Relaxed structures from a DFT study of CH3 adsorbed on Ru(0001) precovered with 13.8 CH per nm²

They can include metastable forms and reference structures, such as a clean host or a free molecule. Learned potentials proposed many of the starting structures, and made any amorphous part.

A slab (C14H14Ru64), relaxed in rev-vdW-DF2 with the first 32 atoms held:
92
Lattice="10.8425 0 0 -5.4212 9.3898 0 0 0 22.5" pbc="T T F"
Ru 0 1.565 6
Ru 2.711 1.565 6
Ru 5.421 1.565 6
Ru 8.132 1.565 6
Ru -1.355 3.912 6
Ru 1.355 3.912 6
Ru 4.066 3.912 6
Ru 6.777 3.912 6
Ru -2.711 6.26 6
Ru 0 6.26 6
Ru 2.711 6.26 6
Ru 5.421 6.26 6
Ru -4.066 8.607 6
Ru -1.355 8.607 6
Ru 1.355 8.607 6
Ru 4.066 8.607 6
Ru 1.355 0.783 8.138
Ru 4.066 0.783 8.138
Ru 6.777 0.783 8.138
Ru 9.487 0.783 8.138
Ru 0 3.13 8.138
Ru 2.711 3.13 8.138
Ru 5.421 3.13 8.138
Ru 8.132 3.13 8.138
Ru -1.355 5.477 8.138
Ru 1.355 5.477 8.138
Ru 4.066 5.477 8.138
Ru 6.777 5.477 8.138
Ru -2.711 7.825 8.138
Ru 0 7.825 8.138
Ru 2.711 7.825 8.138
Ru 5.421 7.825 8.138
Ru 0.01 1.571 10.226
Ru 5.412 1.57 10.225
Ru 8.129 1.576 10.25
Ru 2.711 6.248 10.226
Ru 1.344 8.604 10.25
Ru 4.077 8.601 10.248
Ru 2.707 1.567 10.273
Ru -1.355 3.908 10.253
Ru 1.355 3.912 10.273
Ru 4.063 3.914 10.273
Ru 6.773 3.908 10.255
Ru -2.712 6.26 10.275
Ru 0.004 6.261 10.253
Ru 5.413 6.264 10.255
Ru -4.074 8.612 10.255
Ru -1.353 8.613 10.255
Ru 6.833 0.75 12.443
Ru 9.436 0.753 12.444
Ru 8.134 3.147 12.441
Ru -0.014 7.814 12.441
Ru 5.434 7.817 12.45
Ru 2.71 7.884 12.444
Ru 1.328 0.773 12.526
Ru 4.097 0.772 12.524
Ru -0.02 3.111 12.524
Ru 2.714 3.128 12.529
Ru 5.446 3.108 12.524
Ru -1.347 5.473 12.533
Ru 1.362 5.504 12.524
Ru 4.061 5.506 12.526
Ru 6.771 5.474 12.536
Ru -2.71 7.831 12.536
C -0.103 1.504 13.763
C 2.714 1.547 13.777
C 5.53 1.502 13.762
C -1.397 3.869 13.769
C 1.347 3.917 13.777
C 4.083 3.918 13.777
C 6.824 3.87 13.769
C -2.708 6.258 13.791
C 0.016 6.317 13.769
C 5.41 6.318 13.772
C 2.712 6.379 13.763
C -4.122 8.588 13.772
C -1.296 8.587 13.769
C 2.712 9.389 13.804
H -0.121 1.496 14.863
H 2.715 1.531 14.877
H 5.548 1.492 14.861
H -1.423 3.878 14.868
H 1.334 3.925 14.876
H 4.097 3.925 14.877
H 6.85 3.876 14.868
H -2.706 6.257 14.89
H -0.005 6.335 14.868
H 5.43 6.334 14.871
H 2.71 6.399 14.863
H -4.126 8.563 14.871
H -1.287 8.561 14.868
H 2.713 9.389 14.904

A slab (C14H14Ru64), relaxed in rev-vdW-DF2 with the first 32 atoms held:
92
Lattice="10.8425 0 0 -5.4212 9.3898 0 0 0 22.5" pbc="T T F"
Ru 0 1.565 6
Ru 2.711 1.565 6
Ru 5.421 1.565 6
Ru 8.132 1.565 6
Ru -1.355 3.912 6
Ru 1.355 3.912 6
Ru 4.066 3.912 6
Ru 6.777 3.912 6
Ru -2.711 6.26 6
Ru 0 6.26 6
Ru 2.711 6.26 6
Ru 5.421 6.26 6
Ru -4.066 8.607 6
Ru -1.355 8.607 6
Ru 1.355 8.607 6
Ru 4.066 8.607 6
Ru 1.355 0.783 8.138
Ru 4.066 0.783 8.138
Ru 6.777 0.783 8.138
Ru 9.487 0.783 8.138
Ru 0 3.13 8.138
Ru 2.711 3.13 8.138
Ru 5.421 3.13 8.138
Ru 8.132 3.13 8.138
Ru -1.355 5.477 8.138
Ru 1.355 5.477 8.138
Ru 4.066 5.477 8.138
Ru 6.777 5.477 8.138
Ru -2.711 7.825 8.138
Ru 0 7.825 8.138
Ru 2.711 7.825 8.138
Ru 5.421 7.825 8.138
Ru 2.704 1.563 10.25
Ru 5.423 1.572 10.249
Ru 1.354 3.913 10.24
Ru 4.072 3.916 10.236
Ru -0.005 6.257 10.25
Ru 2.714 6.265 10.238
Ru 1.357 8.611 10.249
Ru 0.005 1.569 10.271
Ru 8.128 1.565 10.281
Ru -1.354 3.918 10.273
Ru 6.772 3.906 10.26
Ru 5.402 6.248 10.253
Ru -2.716 6.266 10.268
Ru -4.063 8.605 10.267
Ru -1.361 8.604 10.27
Ru 4.058 8.609 10.258
Ru 2.726 3.15 12.443
Ru 5.409 3.131 12.449
Ru 1.384 5.475 12.444
Ru 4.043 5.466 12.385
Ru 2.709 7.816 12.443
Ru 1.359 0.786 12.526
Ru 4.067 0.798 12.521
Ru 6.774 0.78 12.526
Ru 9.489 0.779 12.536
Ru 0.019 3.138 12.53
Ru 8.13 3.132 12.539
Ru -1.348 5.476 12.527
Ru 6.748 5.467 12.524
Ru -2.715 7.82 12.532
Ru 0.018 7.814 12.52
Ru 5.4 7.807 12.52
C 5.294 6.187 13.739
C 0.009 1.574 13.791
C 2.732 1.634 13.761
C 5.41 1.622 13.764
C 8.128 1.561 13.794
C -1.341 3.91 13.792
C 6.707 3.898 13.77
C 1.48 3.981 13.755
C -2.724 6.241 13.784
C 0.073 6.238 13.76
C -4.084 8.6 13.783
C -1.345 8.608 13.778
C 1.401 8.568 13.762
C 4.022 8.553 13.768
H 5.239 6.159 14.837
H 0.007 1.573 14.891
H 5.429 1.641 14.863
H 8.125 1.556 14.893
H 2.712 1.654 14.86
H -1.341 3.908 14.892
H 6.699 3.874 14.869
H 1.434 3.953 14.854
H -2.723 6.231 14.883
H 0.083 6.213 14.859
H -4.093 8.605 14.882
H -1.34 8.611 14.877
H 1.43 8.572 14.861
H 3.996 8.557 14.867

A slab (C14H14Ru64), relaxed in rev-vdW-DF2 with the first 32 atoms held:
92
Lattice="10.8425 0 0 -5.4212 9.3898 0 0 0 22.5" pbc="T T F"
Ru 0 1.565 6
Ru 2.711 1.565 6
Ru 5.421 1.565 6
Ru 8.132 1.565 6
Ru -1.355 3.912 6
Ru 1.355 3.912 6
Ru 4.066 3.912 6
Ru 6.777 3.912 6
Ru -2.711 6.26 6
Ru 0 6.26 6
Ru 2.711 6.26 6
Ru 5.421 6.26 6
Ru -4.066 8.607 6
Ru -1.355 8.607 6
Ru 1.355 8.607 6
Ru 4.066 8.607 6
Ru 1.355 0.783 8.138
Ru 4.066 0.783 8.138
Ru 6.777 0.783 8.138
Ru 9.487 0.783 8.138
Ru 0 3.13 8.138
Ru 2.711 3.13 8.138
Ru 5.421 3.13 8.138
Ru 8.132 3.13 8.138
Ru -1.355 5.477 8.138
Ru 1.355 5.477 8.138
Ru 4.066 5.477 8.138
Ru 6.777 5.477 8.138
Ru -2.711 7.825 8.138
Ru 0 7.825 8.138
Ru 2.711 7.825 8.138
Ru 5.421 7.825 8.138
Ru -0.011 1.576 10.249
Ru 2.721 1.561 10.236
Ru 4.074 3.905 10.236
Ru 2.696 6.264 10.249
Ru 5.415 1.568 10.254
Ru 8.136 1.557 10.258
Ru -1.348 3.905 10.254
Ru 1.349 3.916 10.251
Ru 6.763 3.92 10.25
Ru -2.715 6.263 10.267
Ru 0.01 6.257 10.254
Ru 5.426 6.257 10.276
Ru -4.061 8.604 10.276
Ru -1.369 8.615 10.25
Ru 1.364 8.608 10.258
Ru 4.062 8.61 10.272
Ru 4.069 0.789 12.449
Ru 2.725 3.121 12.436
Ru 5.417 3.124 12.449
Ru 1.363 0.807 12.52
Ru 6.771 0.785 12.454
Ru 9.487 0.788 12.527
Ru 0.005 3.131 12.451
Ru 8.12 3.121 12.517
Ru -1.34 5.468 12.52
Ru 1.356 5.472 12.451
Ru 4.049 5.458 12.52
Ru 6.777 5.468 12.529
Ru -2.703 7.829 12.529
Ru 0.002 7.839 12.517
Ru 2.705 7.822 12.528
Ru 5.42 7.825 12.539
C 2.758 1.61 13.744
C 4.051 3.848 13.744
C 0.021 1.62 13.767
C 8.075 1.553 13.766
C -1.305 3.89 13.759
C 6.732 3.853 13.765
C 0.044 6.227 13.76
C 2.673 6.213 13.767
C 5.411 6.244 13.786
C -2.702 6.255 13.784
C -4.058 8.623 13.786
C 4.056 8.613 13.791
C -1.327 8.676 13.765
C 1.337 8.662 13.767
H 2.782 1.607 14.843
H 4.065 3.829 14.843
H 8.07 1.534 14.865
H 0.003 1.628 14.866
H -1.307 3.865 14.858
H 6.71 3.851 14.865
H 0.065 6.24 14.859
H 2.657 6.225 14.866
H 5.405 6.239 14.885
H -2.703 6.255 14.883
H -4.056 8.631 14.885
H 4.048 8.617 14.89
H -1.336 8.695 14.865
H 1.351 8.675 14.866

A slab (C15H17Ru64), relaxed in rev-vdW-DF2 with the first 32 atoms held:
96
Lattice="10.8425 0 0 -5.4212 9.3898 0 0 0 22.5" pbc="T T F"
Ru 0 1.565 6
Ru 2.711 1.565 6
Ru 5.421 1.565 6
Ru 8.132 1.565 6
Ru -1.355 3.912 6
Ru 1.355 3.912 6
Ru 4.066 3.912 6
Ru 6.777 3.912 6
Ru -2.711 6.26 6
Ru 0 6.26 6
Ru 2.711 6.26 6
Ru 5.421 6.26 6
Ru -4.066 8.607 6
Ru -1.355 8.607 6
Ru 1.355 8.607 6
Ru 4.066 8.607 6
Ru 1.355 0.783 8.138
Ru 4.066 0.783 8.138
Ru 6.777 0.783 8.138
Ru 9.487 0.783 8.138
Ru 0 3.13 8.138
Ru 2.711 3.13 8.138
Ru 5.421 3.13 8.138
Ru 8.132 3.13 8.138
Ru -1.355 5.477 8.138
Ru 1.355 5.477 8.138
Ru 4.066 5.477 8.138
Ru 6.777 5.477 8.138
Ru -2.711 7.825 8.138
Ru 0 7.825 8.138
Ru 2.711 7.825 8.138
Ru 5.421 7.825 8.138
Ru 2.713 1.563 10.23
Ru 8.12 1.555 10.248
Ru 6.771 3.91 10.246
Ru 5.414 6.253 10.248
Ru -0.01 1.571 10.256
Ru 5.432 1.598 10.281
Ru -1.349 3.92 10.258
Ru 1.358 3.906 10.251
Ru 4.092 3.907 10.28
Ru -2.706 6.263 10.265
Ru -0.001 6.26 10.268
Ru 2.714 6.262 10.252
Ru -4.062 8.599 10.258
Ru -1.359 8.612 10.253
Ru 1.355 8.619 10.252
Ru 4.058 8.608 10.271
Ru 4.062 0.792 12.431
Ru 2.709 3.107 12.426
Ru 4.068 5.478 12.442
Ru 1.344 0.771 12.481
Ru 6.765 0.787 12.454
Ru 9.477 0.78 12.522
Ru 0.005 3.126 12.509
Ru 8.132 3.117 12.476
Ru -1.347 5.481 12.518
Ru 1.378 5.462 12.522
Ru 6.77 5.471 12.508
Ru -2.706 7.828 12.517
Ru 0.001 7.844 12.523
Ru 2.701 7.824 12.526
Ru 5.416 7.816 12.518
Ru 5.367 3.137 12.663
C 2.732 1.554 13.705
C 0.003 1.555 13.766
C 8.069 1.561 13.752
C -1.355 3.898 13.756
C 1.422 3.878 13.753
C 6.843 3.905 13.761
C 2.761 6.219 13.762
C 5.387 6.22 13.757
C -2.714 6.263 13.771
C 0.016 6.262 13.777
C -4.07 8.61 13.766
C 4.06 8.602 13.783
C -1.338 8.683 13.759
C 1.34 8.67 13.769
H 2.684 1.506 14.801
C 4.78 3.185 14.809
H 7.003 3.95 14.843
H 0.021 1.546 14.865
H 8.07 1.567 14.852
H 1.422 3.846 14.853
H -1.374 3.877 14.856
H 2.794 6.225 14.862
H 5.371 6.241 14.856
H -2.727 6.26 14.87
H 0.017 6.262 14.877
H -4.073 8.63 14.866
H 4.066 8.601 14.883
H -1.367 8.703 14.859
H 1.365 8.684 14.868
H 3.702 3.137 14.95
H 5.269 2.307 15.26
H 5.125 4.102 15.298

A slab (C15H17Ru64), relaxed in rev-vdW-DF2 with the first 32 atoms held:
96
Lattice="10.8425 0 0 -5.4212 9.3898 0 0 0 22.5" pbc="T T F"
Ru 0 1.565 6
Ru 2.711 1.565 6
Ru 5.421 1.565 6
Ru 8.132 1.565 6
Ru -1.355 3.912 6
Ru 1.355 3.912 6
Ru 4.066 3.912 6
Ru 6.777 3.912 6
Ru -2.711 6.26 6
Ru 0 6.26 6
Ru 2.711 6.26 6
Ru 5.421 6.26 6
Ru -4.066 8.607 6
Ru -1.355 8.607 6
Ru 1.355 8.607 6
Ru 4.066 8.607 6
Ru 1.355 0.783 8.138
Ru 4.066 0.783 8.138
Ru 6.777 0.783 8.138
Ru 9.487 0.783 8.138
Ru 0 3.13 8.138
Ru 2.711 3.13 8.138
Ru 5.421 3.13 8.138
Ru 8.132 3.13 8.138
Ru -1.355 5.477 8.138
Ru 1.355 5.477 8.138
Ru 4.066 5.477 8.138
Ru 6.777 5.477 8.138
Ru -2.711 7.825 8.138
Ru 0 7.825 8.138
Ru 2.711 7.825 8.138
Ru 5.421 7.825 8.138
Ru 0.003 1.56 10.237
Ru 8.137 1.567 10.25
Ru 1.353 3.919 10.241
Ru 0 6.251 10.25
Ru 2.716 6.265 10.228
Ru 2.712 1.557 10.271
Ru 5.415 1.562 10.264
Ru -1.354 3.92 10.267
Ru 4.071 3.916 10.255
Ru 6.772 3.913 10.265
Ru -2.716 6.269 10.258
Ru 5.419 6.274 10.257
Ru -4.079 8.594 10.274
Ru -1.359 8.613 10.263
Ru 1.375 8.596 10.252
Ru 4.087 8.595 10.272
Ru 9.49 0.802 12.421
Ru 1.369 5.477 12.436
Ru 2.707 7.802 12.385
Ru 1.341 0.767 12.524
Ru 4.072 0.777 12.526
Ru 6.8 0.763 12.511
Ru 0.008 3.131 12.506
Ru 2.706 3.14 12.509
Ru 5.418 3.122 12.52
Ru 8.133 3.13 12.515
Ru -1.347 5.477 12.52
Ru 4.055 5.481 12.451
Ru 6.77 5.475 12.508
Ru -2.718 7.821 12.518
Ru 0.015 7.811 12.502
Ru 5.31 7.831 12.793
C 8.174 1.53 13.749
C -0.037 1.552 13.746
C 1.443 8.539 13.722
C 2.707 1.568 13.773
C 5.445 1.552 13.779
C -1.347 3.91 13.775
C 6.78 3.906 13.771
C 1.372 3.97 13.752
C 4.044 3.955 13.755
C 5.384 6.133 13.808
C -2.711 6.247 13.771
C 0.07 6.245 13.755
C -4.022 8.617 13.829
C -1.34 8.588 13.771
H -0.071 1.56 14.845
H 8.194 1.551 14.849
C 4.369 8.152 14.812
H 1.488 8.505 14.821
H 2.702 1.578 14.872
H 5.457 1.555 14.878
H -1.343 3.904 14.874
H 6.79 3.913 14.871
H 1.346 3.982 14.851
H 4.051 3.962 14.855
H 5.41 5.948 14.889
H -2.722 6.238 14.871
H 0.075 6.227 14.854
H -1.335 8.573 14.871
H -3.889 8.679 14.918
H 3.984 9.166 14.935
H 3.562 7.427 14.98
H 5.163 7.974 15.549

A slab (C15H17Ru64), relaxed in rev-vdW-DF2 with the first 32 atoms held:
96
Lattice="10.8425 0 0 -5.4212 9.3898 0 0 0 22.5" pbc="T T F"
Ru 0 1.565 6
Ru 2.711 1.565 6
Ru 5.421 1.565 6
Ru 8.132 1.565 6
Ru -1.355 3.912 6
Ru 1.355 3.912 6
Ru 4.066 3.912 6
Ru 6.777 3.912 6
Ru -2.711 6.26 6
Ru 0 6.26 6
Ru 2.711 6.26 6
Ru 5.421 6.26 6
Ru -4.066 8.607 6
Ru -1.355 8.607 6
Ru 1.355 8.607 6
Ru 4.066 8.607 6
Ru 1.355 0.783 8.138
Ru 4.066 0.783 8.138
Ru 6.777 0.783 8.138
Ru 9.487 0.783 8.138
Ru 0 3.13 8.138
Ru 2.711 3.13 8.138
Ru 5.421 3.13 8.138
Ru 8.132 3.13 8.138
Ru -1.355 5.477 8.138
Ru 1.355 5.477 8.138
Ru 4.066 5.477 8.138
Ru 6.777 5.477 8.138
Ru -2.711 7.825 8.138
Ru 0 7.825 8.138
Ru 2.711 7.825 8.138
Ru 5.421 7.825 8.138
Ru -0.006 1.564 10.25
Ru 2.715 1.554 10.232
Ru 1.35 3.914 10.223
Ru 0.001 6.259 10.246
Ru -4.055 8.609 10.249
Ru 4.05 8.614 10.243
Ru 5.422 1.585 10.276
Ru 8.123 1.563 10.265
Ru -1.351 3.917 10.258
Ru 4.1 3.925 10.284
Ru 6.754 3.901 10.29
Ru 5.404 6.239 10.266
Ru -2.711 6.267 10.263
Ru 2.734 6.263 10.278
Ru -1.355 8.612 10.269
Ru 1.362 8.608 10.251
Ru 2.683 3.117 12.385
Ru 1.377 5.466 12.42
Ru 1.35 0.78 12.487
Ru 4.076 0.8 12.531
Ru 6.771 0.786 12.527
Ru 9.486 0.781 12.513
Ru 0.007 3.133 12.498
Ru 8.146 3.129 12.507
Ru -1.333 5.483 12.513
Ru 4.043 5.469 12.524
Ru 6.798 5.486 12.514
Ru -2.696 7.832 12.516
Ru 0.026 7.815 12.519
Ru 2.712 7.825 12.45
Ru 5.414 7.837 12.47
Ru 5.377 3.18 12.707
C 2.686 1.599 13.724
C 1.426 3.943 13.709
C 5.428 6.315 13.71
C -4.074 8.612 13.749
C 4.037 8.563 13.746
C 5.437 1.544 13.829
C 0.002 1.569 13.761
C 8.138 1.565 13.775
C -1.333 3.914 13.766
C 6.865 3.932 13.798
C 0.091 6.235 13.753
C -2.686 6.266 13.775
C -1.337 8.608 13.779
C 1.407 8.569 13.762
H 3.608 4.899 14.438
C 4.321 4.014 14.49
H 2.633 1.614 14.824
H 1.415 3.911 14.81
H 5.387 6.335 14.807
H -4.093 8.617 14.849
H 4.044 8.566 14.846
H 5.453 1.472 14.927
H 0.011 1.57 14.861
H 8.141 1.575 14.875
H 3.713 3.228 14.941
H -1.328 3.906 14.866
H 6.971 3.957 14.892
H 0.096 6.204 14.852
H -2.682 6.262 14.875
H -1.337 8.601 14.878
H 1.432 8.58 14.861
H 5.096 4.328 15.198
